Relaxed crystal structures

NaAgC2 (P4/mmm), relaxed in r2SCAN:
{"group": "P4/mmm", "cell": {"a": 3.72, "c": 5.311}, "sites": [["Na", "1a", 0, 0, 0], ["Ag", "1d", 0.5, 0.5, 0.5], ["C", "2h", 0.5, 0.5, 0.1166]]}

NaAgC2 (P-6m2), relaxed in r2SCAN:
{"group": "P-6m2", "cell": {"a": 4.36, "c": 5.303}, "sites": [["Ag", "1a", 0, 0, 0], ["Na", "1d", "1/3", "2/3", 0.5], ["C", "2g", 0, 0, 0.383]]}

Na3AgC4 (R-3m), relaxed in r2SCAN:
{"group": "R-3m", "cell": {"a": 4.285, "c": 28.221}, "sites": [["Ag", "3a", 0, 0, 0], ["Na", "3b", 0, 0, 0.5], ["Na", "6c", 0, 0, 0.2458], ["C", "6c", 0, 0, 0.0723], ["C", "6c", 0, 0, 0.1166]]}

Na3AgC4 (C2/m), relaxed in r2SCAN:
{"group": "C2/m", "cell": {"a": 14.156, "b": 4.002, "c": 5.322, "beta": 105.57}, "sites": [["Ag", "2a", 0, 0, 0], ["Na", "2d", 0, 0.5, 0.5], ["Na", "4i", 0.7686, 0, 0.7482], ["C", "4i", 0.103, 0, 0.7953], ["C", "4i", 0.1569, 0, 0.6444]]}

NaMgAgC4 (R3m), relaxed in r2SCAN:
{"group": "R3m", "cell": {"a": 4.071, "c": 27.032}, "sites": [["Ag", "3a", 0, 0, 0], ["Na", "3a", 0, 0, 0.2291], ["Mg", "3a", 0, 0, 0.7998], ["C", "3a", 0, 0, 0.0752], ["C", "3a", 0, 0, 0.1215], ["C", "3a", 0, 0, 0.9247], ["C", "3a", 0, 0, 0.8789]]}

NaCaAgC4 (R3m), relaxed in r2SCAN:
{"group": "R3m", "cell": {"a": 4.382, "c": 27.491}, "sites": [["Ag", "3a", 0, 0, 0], ["Na", "3a", 0, 0, 0.2308], ["Ca", "3a", 0, 0, 0.7925], ["C", "3a", 0, 0, 0.0739], ["C", "3a", 0, 0, 0.1194], ["C", "3a", 0, 0, 0.9262], ["C", "3a", 0, 0, 0.8809]]}

NaBaAgC4 (R3m), relaxed in r2SCAN:
{"group": "R3m", "cell": {"a": 4.76, "c": 29.048}, "sites": [["Ag", "3a", 0, 0, 0], ["Na", "3a", 0, 0, 0.2437], ["Ba", "3a", 0, 0, 0.7913], ["C", "3a", 0, 0, 0.0698], ["C", "3a", 0, 0, 0.1128], ["C", "3a", 0, 0, 0.9302], ["C", "3a", 0, 0, 0.8872]]}

NaSrAgC4 (R3m), relaxed in r2SCAN:
{"group": "R3m", "cell": {"a": 4.585, "c": 27.927}, "sites": [["Ag", "3a", 0, 0, 0], ["Na", "3a", 0, 0, 0.2331], ["Sr", "3a", 0, 0, 0.7897], ["C", "3a", 0, 0, 0.0727], ["C", "3a", 0, 0, 0.1175], ["C", "3a", 0, 0, 0.9274], ["C", "3a", 0, 0, 0.8828]]}

NaSrAgC4 (I4mm), relaxed in r2SCAN:
{"group": "I4mm", "cell": {"a": 3.927, "c": 18.305}, "sites": [["Ag", "2a", 0, 0, 0], ["Na", "2a", 0, 0, 0.3438], ["Sr", "2a", 0, 0, 0.6799], ["C", "2a", 0, 0, 0.1111], ["C", "2a", 0, 0, 0.1794], ["C", "2a", 0, 0, 0.8892], ["C", "2a", 0, 0, 0.8212]]}

NaSrAgC4 (R3m), relaxed in r2SCAN:
{"group": "R3m", "cell": {"a": 4.326, "c": 27.389}, "sites": [["Ag", "3a", 0, 0, 0], ["Na", "3a", 0, 0, 0.7452], ["Sr", "3a", 0, 0, 0.5175], ["C", "3a", 0, 0, 0.0746], ["C", "3a", 0, 0, 0.1203], ["C", "3a", 0, 0, 0.9261], ["C", "3a", 0, 0, 0.8807]]}

NaSrAgC4 (Cmcm), relaxed in r2SCAN:
{"group": "Cmcm", "cell": {"a": 5.524, "b": 18.073, "c": 5.568}, "sites": [["Ag", "4c", 0, 0.2457, 0.25], ["Na", "4c", 0, 0.571, 0.25], ["Sr", "4c", 0, 0.9133, 0.25], ["C", "4c", 0, 0.3582, 0.25], ["C", "4c", 0, 0.4272, 0.25], ["C", "4c", 0, 0.1329, 0.25], ["C", "4c", 0, 0.064, 0.25]]}
